Relaxed point defects in HfZrO4 (P-4m2)

Each is one defect in a periodic cell, named by the atoms that it adds and removes. Nearby atoms may have rearranged, and its site needn't be the most stable one. Unless it was free, the lattice is the bulk crystal's, which may come from another functional.

One interstitial K atom (Hf10KO40Zr10, charge +1), loosely relaxed in r2SCAN:
61
Lattice="3.5889 7.1778 -5.2154 3.5889 7.1778 5.2154 7.1778 -3.5889 -5.2154" pbc="T T T"
Zr 8.797 1.672 -7.875
Zr 8.848 5.576 -7.799
O 10.803 5.814 -6.984
O 7.132 1.842 -6.751
O 7.187 5.383 -6.671
O 8.836 -0.035 -6.341
O 8.898 7.233 -6.248
O 9.084 3.582 -6.114
Hf 10.833 7.195 -5.394
Hf 7.218 3.561 -5.28
Hf 7.142 -0.011 -5.172
Hf 7.183 7.15 -5.064
Hf 10.778 3.614 -4.896
O 7.143 -1.878 -4.352
O 3.658 5.489 -4.36
O 7.25 1.821 -4.2
O 10.72 5.507 -4.245
O 10.739 8.904 -4.209
O 7.235 9.083 -4.195
O 7.234 5.258 -4.12
O 8.959 0.012 -3.785
O 5.419 0.071 -3.709
O 5.38 3.534 -3.711
O 9.103 3.592 -3.559
O 8.855 7.194 -3.644
O 9.116 10.79 -3.64
O 5.827 7.176 -3.453
O 12.169 10.804 -3.483
Zr 8.986 8.988 -2.675
Zr 5.389 1.802 -2.56
Zr 8.941 1.773 -2.647
Zr 5.534 5.203 -2.597
Zr 8.943 5.438 -2.603
K 3.612 7.189 -2.623
Zr 5.587 9.129 -2.64
O 3.576 4.976 -1.78
O 10.755 5.264 -1.693
O 7.189 1.671 -1.605
O 3.592 1.925 -1.583
O 7.184 5.427 -1.453
O 7.259 8.98 -1.516
O 8.999 7.142 -1.051
O 5.545 10.837 -1.121
O 1.898 0.071 -0.977
O 5.48 3.559 -1.037
O 8.869 3.552 -1
O 8.971 10.851 -1.045
O 5.301 7.262 -0.878
Hf 10.762 3.601 -0.345
Hf 3.54 3.609 -0.175
Hf 7.173 7.238 -0.064
Hf 7.238 10.789 0.044
Hf 7.187 3.666 0.151
O 3.648 5.301 0.953
O 7.138 8.967 1.039
O 7.137 5.546 1.101
O 5.421 10.777 1.431
O 5.251 7.21 1.678
Zr 5.431 5.366 2.621
Zr 5.425 9.021 2.583
O 3.609 5.548 3.507

One interstitial K atom (Hf10KO40Zr10, charge -1), loosely relaxed in r2SCAN:
61
Lattice="3.5889 7.1778 -5.2154 3.5889 7.1778 5.2154 7.1778 -3.5889 -5.2154" pbc="T T T"
Zr 8.786 1.679 -7.864
Zr 8.861 5.571 -7.783
O 10.814 5.81 -6.969
O 7.087 1.865 -6.705
O 7.171 5.353 -6.616
O 8.799 -0.078 -6.351
O 8.901 7.254 -6.211
O 9.059 3.552 -6.071
Hf 10.866 7.186 -5.399
Hf 7.174 3.546 -5.294
Hf 7.14 0.002 -5.14
Hf 7.192 7.079 -5.035
O 7.158 -1.882 -4.359
O 3.621 5.469 -4.361
O 10.714 5.494 -4.261
O 7.267 1.84 -4.171
O 10.693 8.894 -4.22
O 7.254 9.044 -4.225
O 7.261 5.202 -4.081
O 8.949 0.01 -3.817
O 5.466 0.09 -3.724
O 5.31 3.499 -3.728
O 8.822 7.152 -3.604
O 9.123 10.789 -3.609
O 9.165 3.566 -3.506
O 5.81 7.129 -3.47
O 12.13 10.809 -3.457
Zr 8.972 8.971 -2.681
Zr 5.57 9.085 -2.656
Zr 8.963 1.739 -2.649
Zr 5.499 5.197 -2.567
Zr 8.923 5.398 -2.565
K 3.588 7.176 -2.609
Zr 5.392 1.795 -2.537
O 3.546 4.952 -1.756
O 10.752 5.198 -1.708
O 7.208 1.648 -1.608
O 3.572 1.949 -1.617
O 7.267 8.887 -1.498
O 7.19 5.407 -1.403
O 5.566 10.842 -1.138
O 1.915 0.059 -0.966
O 5.463 3.515 -0.997
O 8.87 3.536 -0.953
O 9.019 7.088 -1.041
O 8.928 10.848 -1.047
O 5.297 7.195 -0.863
Hf 3.501 3.579 -0.183
Hf 7.177 7.216 -0.08
Hf 7.221 10.766 0.075
Hf 7.175 3.677 0.178
Hf 3.59 7.177 0.32
O 3.648 5.272 0.957
O 7.096 8.927 1.037
O 7.107 5.558 1.133
O 5.413 10.757 1.398
O 5.207 7.199 1.699
Zr 5.441 5.367 2.643
Zr 5.405 9.024 2.565
O 3.617 5.568 3.508
Hf 3.6 7.179 4.891

One interstitial K atom (Hf10KO40Zr10, atomic moments summing to 0.9 μB), loosely relaxed in r2SCAN:
61
Lattice="3.5889 7.1778 -5.2154 3.5889 7.1778 5.2154 7.1778 -3.5889 -5.2154" pbc="T T T"
Zr 8.809 1.689 -7.874
Zr 8.867 5.569 -7.799
O 10.811 5.819 -6.975
O 7.121 1.86 -6.741
O 7.185 5.379 -6.656
O 8.827 -0.05 -6.344
O 8.905 7.252 -6.235
O 9.077 3.581 -6.104
Hf 10.848 7.201 -5.396
Hf 7.205 3.564 -5.288
Hf 7.146 -0.001 -5.165
Hf 7.191 7.135 -5.062
Hf 10.777 3.613 -4.903
O 7.149 -1.873 -4.361
O 3.651 5.485 -4.367
O 10.721 5.507 -4.252
O 7.259 1.833 -4.197
O 10.718 8.91 -4.22
O 7.253 9.075 -4.209
O 7.251 5.248 -4.115
O 8.957 0.015 -3.8
O 5.437 0.083 -3.718
O 5.359 3.525 -3.721
O 8.85 7.186 -3.631
O 9.116 10.798 -3.631
O 9.123 3.589 -3.548
O 5.831 7.167 -3.464
O 12.163 10.812 -3.491
Zr 8.952 1.763 -2.656
Zr 8.986 8.99 -2.676
Zr 5.389 1.804 -2.56
Zr 5.517 5.217 -2.594
Zr 8.932 5.43 -2.594
K 3.61 7.189 -2.621
Zr 5.576 9.109 -2.644
O 3.57 4.972 -1.768
O 10.752 5.248 -1.701
O 7.198 1.669 -1.616
O 3.585 1.929 -1.596
O 7.267 8.959 -1.508
O 7.189 5.431 -1.437
O 9.011 7.133 -1.053
O 5.553 10.853 -1.127
O 1.9 0.068 -0.973
O 5.475 3.541 -1.026
O 8.869 3.551 -0.993
O 8.96 10.858 -1.048
O 5.306 7.254 -0.87
Hf 10.764 3.6 -0.339
Hf 3.53 3.602 -0.178
Hf 7.183 7.236 -0.071
Hf 7.235 10.781 0.05
Hf 7.18 3.679 0.154
O 3.646 5.3 0.948
O 7.127 8.957 1.039
O 7.122 5.556 1.107
O 5.422 10.775 1.414
O 5.235 7.214 1.685
Zr 5.442 5.374 2.63
Zr 5.418 9.035 2.573
O 3.613 5.562 3.501

One interstitial Mg atom (Hf10MgO40Zr10), loosely relaxed in r2SCAN:
61
Lattice="3.5889 7.1778 -5.2154 3.5889 7.1778 5.2154 7.1778 -3.5889 -5.2154" pbc="T T T"
O 9.323 3.602 -8.609
Zr 8.901 1.61 -7.972
Zr 8.895 5.538 -7.89
O 10.815 5.568 -6.886
O 7.175 5.359 -6.764
O 8.968 0 -6.374
O 8.989 7.196 -6.332
O 12.604 7.27 -6.326
O 9.202 3.626 -6.032
Hf 7.171 0.025 -5.302
Hf 7.268 3.578 -5.298
Hf 10.811 7.169 -5.306
Hf 7.29 7.174 -5.221
Hf 10.771 3.615 -4.662
O 11.057 8.967 -4.356
O 7.095 1.836 -4.31
O 3.606 5.311 -4.346
O 7.184 -1.679 -4.242
O 7.146 5.39 -4.198
O 7.092 8.981 -4.205
O 10.707 5.507 -4.109
O 8.873 0.161 -3.907
O 5.33 0.039 -3.75
O 5.366 3.542 -3.802
O 8.929 7.27 -3.722
O 8.988 3.605 -3.485
O 5.14 7.197 -3.388
Zr 5.464 1.807 -2.711
Zr 5.454 5.239 -2.722
Zr 5.5 9.292 -2.747
Zr 9.143 1.721 -2.561
Zr 8.745 9.043 -2.559
Zr 8.983 5.507 -2.537
Mg 3.642 7.21 -2.102
O 3.58 5.214 -1.76
O 7.218 1.827 -1.653
O 10.778 9.082 -1.679
O 3.704 1.89 -1.553
O 10.781 5.442 -1.58
O 7.13 5.496 -1.568
O 7.031 8.742 -1.434
O 5.433 3.629 -1.189
O 8.939 7.198 -1.07
O 8.989 10.739 -1.081
O 8.972 3.78 -0.874
O 1.899 0.295 -0.794
O 5.133 7.051 -0.752
Hf 3.608 3.583 -0.141
Hf 7.147 3.559 -0.105
Hf 0.038 0.043 0.021
Hf 7.075 7.13 -0.007
Hf 7.187 10.66 -0.012
O 3.668 5.273 1.043
O 7.242 5.307 1.036
O 7.148 8.915 1.061
O 5.541 3.439 1.324
O 5.429 10.645 1.431
O 5.375 7.12 1.771
Zr 5.319 5.089 2.562
Zr 5.477 8.941 2.712
O 3.688 5.787 3.618

One interstitial Mg atom (Hf10MgO40Zr10, charge +1, atomic moments summing to 0.8 μB), loosely relaxed in r2SCAN:
61
Lattice="3.5889 7.1778 -5.2154 3.5889 7.1778 5.2154 7.1778 -3.5889 -5.2154" pbc="T T T"
Zr 8.995 5.419 -7.964
Zr 8.903 1.805 -7.811
O 7.238 5.595 -6.851
O 10.64 5.249 -6.676
O 9.196 7.215 -6.388
O 8.805 3.508 -6.304
O 12.568 7.29 -6.116
Hf 6.879 0.021 -5.402
Hf 7.446 7.121 -5.403
Hf 10.583 3.573 -5.282
Hf 7.165 3.568 -5.073
Hf 10.835 7.096 -5.067
Hf 14.254 10.567 -5.112
O 7.034 -1.729 -4.296
O 7.281 8.864 -4.28
O 7.246 1.694 -4.224
O 10.846 5.245 -4.164
O 7.083 5.446 -4.227
O 10.696 8.999 -4.237
O 3.521 5.24 -4.08
O 5.296 0.062 -3.796
O 9.033 7.079 -3.801
O 5.42 3.572 -3.726
O 8.912 3.568 -3.728
O 12.602 10.718 -3.687
O 5.049 7.245 -3.476
O 12.326 7.18 -3.493
Zr 8.925 8.893 -2.752
Zr 9 1.712 -2.596
Zr 5.402 1.82 -2.598
Zr 8.927 5.321 -2.601
Zr 5.33 5.432 -2.597
Zr 5.379 8.952 -2.155
O 3.642 1.583 -1.628
O 7.215 1.974 -1.643
O 7.116 5.16 -1.648
O 10.686 5.569 -1.64
O 10.678 8.739 -1.625
O 7.291 9.079 -1.451
O 7.255 12.582 -1.45
O 3.482 5.327 -1.449
O 8.719 7.106 -1.175
O 5.306 3.53 -1.058
O 9.026 3.612 -1.063
O 9.118 10.831 -1.084
O 5.357 7.026 -0.904
O 1.743 0.228 -0.776
O 1.816 3.33 -0.774
Hf 7.168 3.571 -0.139
Hf 7.339 10.748 -0.064
Hf 3.664 3.749 0.102
Hf 7.085 7.227 0.158
Mg 1.776 1.778 0.468
O 7.219 5.32 0.976
O 3.629 5.489 1.133
O 7.074 9.078 1.063
O 5.308 3.598 1.531
O 2.091 3.486 1.743
O 5.589 7.142 1.72
Zr 5.424 5.335 2.618
Zr 5.371 8.956 2.636

One interstitial Mg atom (Hf24MgO96Zr24, charge +2), relaxed in r2SCAN:
145
Lattice="0 -7.1778 -10.4308 7.1778 10.7667 0 7.1778 -10.7667 0" pbc="T T T"
Hf 3.586 -10.792 -10.427
Hf 7.245 -7.17 -10.419
Hf 7.22 -3.594 -10.426
Hf 10.709 -3.586 -10.409
Hf 7.176 -0.041 -10.423
Mg 1.794 -5.391 -10.1
O 7.076 -16.139 -9.581
O 3.688 -5.398 -9.574
O 7.211 -12.563 -9.427
O 3.56 -8.968 -9.415
O 7.203 -8.973 -9.443
O 10.757 -8.961 -9.438
O 7.165 -5.381 -9.408
O 10.785 -5.385 -9.408
O 3.571 -1.772 -9.407
O 7.19 -1.806 -9.401
O 10.748 -1.793 -9.406
O 7.195 1.769 -9.396
O 5.385 -10.767 -8.883
O 8.972 -10.784 -8.873
O 5.378 -7.199 -8.919
O 8.971 -7.167 -8.887
O 12.587 -7.197 -8.9
O 5.356 -3.57 -8.896
O 8.98 -3.596 -8.871
O 12.575 -3.567 -8.909
O 5.383 -0.001 -8.877
O 8.976 0.016 -8.855
O 1.74 -7.022 -8.723
O 1.841 -3.744 -8.724
Zr 5.405 -5.393 -7.875
Zr 12.542 -5.378 -7.874
Zr 8.973 -12.613 -7.846
Zr 5.391 -12.546 -7.808
Zr 5.38 -8.985 -7.814
Zr 8.972 -9.001 -7.844
Zr 8.976 -5.381 -7.811
Zr 5.385 -1.778 -7.799
Zr 8.978 -1.765 -7.83
Zr 5.385 1.78 -7.802
Zr 8.973 1.847 -7.842
Zr 1.795 -5.383 -7.408
O 7.19 -12.603 -6.786
O 7.187 -8.993 -6.824
O 10.754 -9.003 -6.818
O 3.584 -8.93 -6.785
O 7.166 -5.376 -6.804
O 10.782 -5.377 -6.799
O 3.579 -1.842 -6.776
O 7.192 -1.762 -6.782
O 10.764 -1.773 -6.785
O 7.188 1.829 -6.772
O 3.682 -5.391 -6.712
O 7.086 5.381 -6.712
O 5.387 -10.767 -6.259
O 5.416 -7.207 -6.273
O 8.974 -3.6 -6.251
O 12.538 -3.555 -6.259
O 5.411 -3.548 -6.254
O 5.381 -0.004 -6.256
O 5.354 3.547 -6.257
O 8.972 -10.795 -6.241
O 8.975 -7.155 -6.244
O 8.979 0.02 -6.248
O 1.792 -3.641 -6.106
O 8.976 3.634 -6.113
Hf 7.187 -10.767 -5.23
Hf 3.658 -7.19 -5.183
Hf 7.185 -7.165 -5.235
Hf 10.755 -7.167 -5.225
Hf 3.657 -3.564 -5.185
Hf 7.189 -3.59 -5.238
Hf 10.763 -3.586 -5.242
Hf 14.29 -3.576 -5.173
Hf 3.58 -0.003 -5.228
Hf 7.189 -0.013 -5.238
Hf 10.765 -0.01 -5.237
Hf 7.11 3.564 -5.188
O 7.214 -8.965 -4.268
O 3.558 1.797 -4.262
O 7.161 -12.554 -4.191
O 3.592 -5.378 -4.168
O 7.181 -5.371 -4.219
O 10.785 -5.366 -4.212
O 3.587 -1.791 -4.187
O 7.169 -1.801 -4.209
O 10.79 -1.799 -4.211
O 7.19 1.776 -4.195
O 10.772 1.778 -4.206
O 7.172 5.373 -4.168
O 5.368 -7.174 -3.696
O 5.365 -3.588 -3.673
O 8.98 -3.587 -3.682
O 12.59 -3.591 -3.666
O 5.387 -0.005 -3.69
O 8.977 -0.014 -3.677
O 12.569 0.006 -3.682
O 5.399 3.579 -3.682
O 8.996 -7.152 -3.628
O 1.765 -3.578 -3.599
O 1.785 -0.019 -3.629
O 8.998 3.581 -3.6
Zr 8.976 -8.971 -2.675
Zr 5.346 -8.978 -2.646
Zr 5.334 -5.378 -2.626
Zr 8.98 -5.342 -2.642
Zr 1.792 -1.823 -2.608
Zr 5.422 -1.788 -2.64
Zr 8.982 -1.793 -2.636
Zr 12.546 -1.782 -2.64
Zr 5.427 1.777 -2.642
Zr 8.976 1.786 -2.631
Zr 5.42 5.378 -2.625
Zr 8.968 5.378 -2.613
O 7.123 -8.897 -1.69
O 3.649 1.701 -1.684
O 7.181 -5.507 -1.597
O 10.773 -5.504 -1.577
O 3.557 -5.293 -1.55
O 7.216 -1.898 -1.592
O 10.753 -1.862 -1.584
O 3.601 -1.685 -1.574
O 7.214 1.796 -1.552
O 10.738 1.784 -1.554
O 7.166 9.077 -1.557
O 7.195 5.441 -1.543
O 5.262 -7.122 -1.079
O 5.514 -0.06 -1.082
O 12.478 -0.019 -1.072
O 5.469 3.603 -1.068
O 8.985 -3.688 -1.037
O 5.389 -3.601 -1.03
O 8.976 -0.047 -1.05
O 8.972 3.625 -1.015
O 5.383 7.168 -1.03
O 8.966 7.277 -0.992
O 8.996 -7.391 -0.843
O 1.775 0.191 -0.842
Hf 6.992 -7.082 -0.08
Hf 3.786 -0.099 -0.078
Hf 7.193 -3.565 -0.015
Hf 10.768 -3.552 -0.008
Hf 14.188 -0.126 -0.022
Hf 10.725 0.013 -0.008
Hf 3.756 3.708 -0.026

One interstitial Ag atom (AgHf10O40Zr10, charge +3, atomic moments summing to 1.8 μB), loosely relaxed in r2SCAN:
61
Lattice="3.5889 7.1778 -5.2154 3.5889 7.1778 5.2154 7.1778 -3.5889 -5.2154" pbc="T T T"
O 9.069 3.579 -8.865
Zr 8.981 1.819 -7.756
Zr 8.936 5.393 -7.822
O 10.722 5.317 -6.872
O 7.135 1.786 -6.679
O 7.228 5.391 -6.686
O 8.935 3.539 -6.251
O 8.991 7.218 -6.276
O 8.968 0.247 -6.082
Hf 10.731 3.596 -5.271
Hf 7.181 3.597 -5.178
Hf 7.333 6.992 -5.161
Hf 10.787 7.293 -5.225
Hf 7.038 0.201 -5.145
Hf 14.244 10.552 -5.121
O 7.208 -1.78 -4.392
O 7.127 8.96 -4.374
O 10.788 5.408 -4.339
O 7.145 1.868 -4.064
O 3.569 5.292 -4.067
O 7.208 5.328 -4.068
O 10.735 9.039 -4.112
O 5.414 0.011 -3.678
O 5.346 3.586 -3.657
O 9.007 3.6 -3.661
O 8.945 7.171 -3.68
O 12.49 7.273 -3.711
O 5.336 7.17 -3.581
Zr 5.386 1.827 -2.57
Zr 8.975 1.798 -2.592
Zr 5.376 5.389 -2.593
Zr 8.969 5.355 -2.566
Zr 9.02 8.963 -2.601
Zr 5.389 8.973 -2.511
O 3.431 1.765 -1.765
O 10.93 5.344 -1.782
O 7.232 9.027 -1.652
O 7.19 1.802 -1.487
O 3.623 5.408 -1.453
O 7.161 5.372 -1.488
O 7.142 12.535 -1.456
O 8.974 7.122 -1.059
O 5.374 3.536 -1.024
O 8.972 3.632 -1.026
O 5.404 7.232 -1.002
O 5.373 10.712 -1.007
O 9.015 10.818 -1.035
O 1.803 -0.274 -0.845
Ag 1.788 1.784 -0.398
Hf 7.221 10.763 -0.054
Hf 7.175 3.589 -0.011
Hf 7.173 7.065 -0.01
Hf 3.694 3.802 0.099
O 7.166 8.95 0.882
O 7.213 5.318 1.099
O 3.602 5.473 1.149
O 5.456 7.08 1.505
O 1.804 3.603 1.624
O 5.283 3.597 1.567
Zr 5.389 8.972 2.117
Zr 5.379 5.361 2.677

One interstitial Ag atom (AgHf10O40Zr10, charge -1), loosely relaxed in r2SCAN:
61
Lattice="3.5889 7.1778 -5.2154 3.5889 7.1778 5.2154 7.1778 -3.5889 -5.2154" pbc="T T T"
Zr 8.922 1.794 -7.848
Zr 8.925 5.525 -7.796
O 10.83 5.889 -6.975
O 7.159 1.849 -6.738
O 7.211 5.412 -6.676
O 8.812 -0.113 -6.303
O 8.94 7.255 -6.221
O 9.004 3.585 -6.118
Hf 7.175 3.589 -5.251
Hf 10.863 7.22 -5.343
Hf 7.159 0.054 -5.155
Hf 7.215 7.154 -5.102
O 7.065 -1.828 -4.401
O 3.614 5.422 -4.388
O 10.766 5.466 -4.315
O 7.243 1.846 -4.178
O 10.711 8.947 -4.22
O 7.3 9.058 -4.166
O 7.254 5.27 -4.126
O 8.96 -0.023 -3.755
O 5.416 0.085 -3.691
O 5.353 3.549 -3.667
O 12.574 7.206 -3.749
O 9.116 3.582 -3.591
O 8.93 7.166 -3.639
O 9.102 10.823 -3.604
O 5.94 7.188 -3.459
O 12.129 10.834 -3.535
Zr 8.972 1.772 -2.657
Ag 3.649 7.256 -2.721
Zr 9.036 8.984 -2.694
Zr 5.419 5.318 -2.572
Zr 8.911 5.385 -2.61
Zr 5.581 9.053 -2.568
Zr 5.381 1.817 -2.509
O 3.556 4.841 -1.728
O 10.736 5.167 -1.744
O 7.212 1.679 -1.61
O 3.555 1.832 -1.547
O 7.317 8.98 -1.48
O 7.165 5.415 -1.442
O 9.042 7.114 -1.058
O 5.571 10.844 -1.089
O 5.44 3.493 -0.991
O 8.849 3.553 -1.009
O 8.968 10.885 -1.016
O 1.867 0.006 -0.919
O 5.417 7.289 -0.842
Hf 10.726 3.588 -0.289
Hf 3.5 3.559 -0.118
Hf 7.269 7.226 -0.037
Hf 7.147 3.696 0.123
Hf 7.242 10.728 0.068
Hf 3.612 7.186 0.163
O 3.604 5.31 0.906
O 7.125 5.558 1.108
O 7.126 8.947 1.079
O 5.208 7.202 1.686
Zr 5.443 5.416 2.648
Zr 5.378 9.025 2.57
O 3.602 5.581 3.484

One interstitial Ag atom (AgHf10O40Zr10, charge -3), loosely relaxed in r2SCAN:
61
Lattice="3.5889 7.1778 -5.2154 3.5889 7.1778 5.2154 7.1778 -3.5889 -5.2154" pbc="T T T"
Zr 9.019 1.86 -7.996
Zr 8.912 5.566 -7.913
O 10.806 6.044 -7.187
O 7.25 1.904 -6.79
O 7.167 5.463 -6.688
O 8.725 -0.162 -6.399
O 9.129 3.784 -6.275
O 8.869 7.274 -6.268
Hf 7.328 3.606 -5.372
Hf 10.759 7.176 -5.371
Hf 7.103 0.184 -5.21
Hf 7.201 7.1 -5.025
O 6.67 -1.658 -4.559
O 10.949 5.337 -4.507
O 3.442 5.395 -4.303
O 10.826 8.909 -4.29
O 7.011 1.964 -4.224
O 7.413 9.095 -4.223
O 7.154 5.175 -4.109
O 8.82 0.033 -3.957
O 5.283 0.194 -3.756
O 9.108 7.053 -3.758
O 9.099 3.486 -3.728
O 12.294 10.844 -3.714
O 5.033 3.593 -3.502
O 9.402 10.708 -3.528
O 6.416 7.224 -3.119
Zr 9.009 8.921 -2.683
Zr 9.135 1.679 -2.553
Zr 8.886 5.291 -2.634
Ag 3.929 7.53 -2.643
Zr 5.818 9.323 -2.613
Zr 5.395 1.855 -2.522
Zr 5.419 5.403 -2.508
O 10.676 5.045 -1.838
O 7.189 1.662 -1.653
O 3.516 1.902 -1.606
O 3.459 5.171 -1.458
O 7.232 5.308 -1.426
O 7.378 8.942 -1.332
O 9.047 7.129 -1.202
O 8.828 3.458 -1.114
O 5.518 10.835 -1.031
O 5.363 3.574 -0.936
O 9.007 10.888 -0.898
O 5.413 6.903 -0.729
O 1.802 0.225 -0.5
Hf 3.357 3.509 -0.219
Hf 10.601 3.647 -0.114
Hf 7.306 7.182 -0.077
Hf 7.149 3.661 0.073
Hf 7.22 10.692 0.124
Hf 3.655 6.968 0.222
O 6.917 8.866 1.026
O 3.705 5.13 1.09
O 7.148 5.524 1.099
O 5.399 10.782 1.506
O 5.12 7.082 1.845
Zr 5.327 8.988 2.522
Zr 5.357 5.212 2.661
O 3.665 5.66 3.683

One interstitial Ag atom (AgHf10O40Zr10, atomic moments summing to 0.9 μB), loosely relaxed in r2SCAN:
61
Lattice="3.5889 7.1778 -5.2154 3.5889 7.1778 5.2154 7.1778 -3.5889 -5.2154" pbc="T T T"
Zr 8.899 1.744 -7.866
Zr 8.89 5.563 -7.819
O 10.819 5.742 -6.974
O 7.167 1.871 -6.749
O 7.209 5.401 -6.686
O 8.831 -0.083 -6.315
O 8.934 7.22 -6.237
O 9.07 3.599 -6.15
Hf 10.849 7.206 -5.358
Hf 7.217 3.589 -5.269
Hf 7.16 0.031 -5.16
Hf 7.198 7.169 -5.101
O 7.074 -1.851 -4.356
O 3.606 5.444 -4.35
O 10.752 5.476 -4.275
O 7.255 1.841 -4.201
O 10.737 8.938 -4.229
O 7.284 9.073 -4.165
O 7.234 5.287 -4.131
O 8.955 -0.014 -3.761
O 5.416 0.094 -3.704
O 5.341 3.534 -3.687
O 9.093 3.591 -3.601
O 8.901 7.181 -3.645
O 9.132 10.816 -3.604
O 5.836 7.215 -3.477
O 12.239 10.834 -3.545
Zr 8.96 1.78 -2.653
Zr 9.041 8.985 -2.685
Zr 5.462 5.284 -2.593
Zr 8.919 5.407 -2.607
Ag 3.648 7.207 -2.646
Zr 5.608 9.092 -2.588
Zr 5.374 1.825 -2.529
O 3.566 4.941 -1.695
O 10.736 5.197 -1.709
O 7.198 1.631 -1.629
O 3.562 1.84 -1.542
O 7.312 8.986 -1.492
O 7.179 5.444 -1.437
O 9.037 7.139 -1.058
O 5.543 10.812 -1.099
O 5.458 3.505 -1.002
O 8.844 3.54 -1.025
O 8.979 10.882 -1.012
O 1.856 0.003 -0.928
O 5.362 7.299 -0.872
Hf 10.714 3.59 -0.276
Hf 3.515 3.58 -0.129
Hf 7.236 7.233 -0.055
Hf 7.159 3.701 0.135
Hf 7.243 10.75 0.064
Hf 3.614 7.187 0.235
O 3.614 5.302 0.957
O 7.145 5.555 1.108
O 7.118 8.95 1.064
O 5.407 10.778 1.455
O 5.227 7.198 1.684
Zr 5.385 9.022 2.577
Zr 5.426 5.399 2.661
O 3.59 5.543 3.524

One interstitial Ag atom (AgHf10O40Zr10, charge -2, atomic moments summing to 0.8 μB), loosely relaxed in r2SCAN:
61
Lattice="3.5889 7.1778 -5.2154 3.5889 7.1778 5.2154 7.1778 -3.5889 -5.2154" pbc="T T T"
Zr 9.012 1.725 -7.924
Zr 9.037 5.373 -7.745
O 10.883 5.802 -6.855
O 7.244 5.535 -6.629
O 8.719 0.02 -6.405
O 8.995 3.924 -6.114
O 8.95 7.312 -6.109
O 5.314 6.946 -5.875
Hf 10.948 7.291 -5.441
Hf 7.187 3.57 -5.306
Hf 7.191 -0.167 -5.067
Hf 10.775 3.794 -5.074
Hf 7.164 7.158 -5.029
O 7.522 1.76 -4.494
O 3.503 5.357 -4.456
O 10.652 9.009 -4.346
O 7.205 -1.994 -4.208
O 7.201 5.245 -4.072
O 10.619 5.636 -4.146
O 7.298 9.109 -4.129
O 12.509 7.182 -3.904
O 5.527 3.291 -3.793
O 12.344 10.805 -3.76
O 5.539 0.065 -3.673
O 9.124 3.637 -3.641
O 8.733 7.217 -3.504
O 5.957 7.182 -3.251
Zr 8.932 1.775 -2.828
Zr 9.06 9.078 -2.765
Zr 5.55 5.038 -2.623
Zr 8.9 5.401 -2.602
Ag 3.839 6.966 -2.53
Zr 5.671 9.052 -2.472
Zr 5.192 1.692 -2.4
O 3.605 4.205 -2.165
O 7.198 1.496 -1.855
O 10.788 9.38 -1.77
O 10.723 5.201 -1.561
O 3.35 1.618 -1.391
O 7.472 9.038 -1.389
O 7.067 5.543 -1.279
O 5.669 10.861 -1.161
O 8.673 3.588 -1.125
O 5.493 3.365 -1.007
O 9.125 7.13 -1.015
O 8.928 11.06 -0.996
O 5.495 7.78 -0.627
Hf 10.516 3.512 -0.26
Hf 3.459 3.545 -0.196
Hf 7.351 7.259 -0.009
Hf 7.279 10.642 0.128
Hf 7.097 3.844 0.199
O 3.464 5.396 0.478
O 7.15 5.641 1.24
O 7.137 8.905 1.263
O 1.836 3.492 1.414
O 5.429 3.795 1.577
O 5.045 7.257 1.795
Zr 5.271 9.11 2.539
Zr 5.475 5.531 2.805
O 3.51 5.705 3.33

One interstitial N atom (Hf10NO40Zr10, charge +2, atomic moments summing to 0.8 μB), loosely relaxed in r2SCAN:
61
Lattice="3.5889 7.1778 -5.2154 3.5889 7.1778 5.2154 7.1778 -3.5889 -5.2154" pbc="T T T"
O 9.125 3.907 -8.611
Zr 9.024 1.736 -7.885
Zr 8.954 5.621 -7.328
O 7.27 1.806 -6.707
O 7.078 5.311 -6.654
O 10.879 5.433 -6.592
O 12.56 7.235 -6.295
O 8.977 3.744 -6.097
O 8.938 7.067 -5.866
Hf 7.346 0.115 -5.372
Hf 7.003 7.201 -5.241
Hf 7.191 3.649 -5.15
Hf 10.835 7.17 -5.04
N 6.319 -2.683 -4.284
O 3.418 5.352 -4.344
O 11.009 9.112 -4.18
O 7.06 1.714 -4.131
O 10.775 5.251 -4.069
O 7.218 5.514 -4.101
O 7.233 8.845 -4.054
O 6.81 -1.499 -3.873
O 5.231 7.263 -3.901
O 5.381 3.693 -3.753
O 12.478 7.122 -3.673
O 8.789 3.536 -3.592
O 9.384 7.189 -3.369
O 4.873 0.04 -3.299
Zr 5.264 1.93 -2.667
Zr 8.778 1.731 -2.613
Zr 9.038 5.331 -2.575
Zr 5.45 5.487 -2.645
Zr 5.446 8.955 -2.531
Zr 9.014 8.975 -2.511
O 3.617 5.739 -1.785
O 6.999 1.725 -1.528
O 7.227 5.345 -1.538
O 7.197 9.015 -1.512
O 3.55 1.775 -1.433
O 10.853 5.352 -1.388
O 1.855 -0.092 -1.335
O 1.943 3.73 -1.155
O 5.266 3.686 -1.16
O 5.511 7.195 -1.153
O 8.921 3.392 -1.089
O 9 10.711 -1.087
O 9.017 7.214 -0.817
Hf 7.046 3.566 -0.155
Hf 3.694 7.128 -0.098
Hf 7.2 10.727 -0.104
Hf 3.598 3.435 0.081
Hf 7.225 7.116 0.112
O 3.638 5.326 0.854
O 7.073 5.254 0.985
O 7.124 9.046 1.045
O 1.764 3.482 1.421
O 5.358 3.455 1.434
O 5.418 7.134 1.4
Zr 5.45 5.29 2.418
Zr 5.388 8.888 2.518
O 3.599 5.281 3.438
Hf 3.689 6.851 4.778
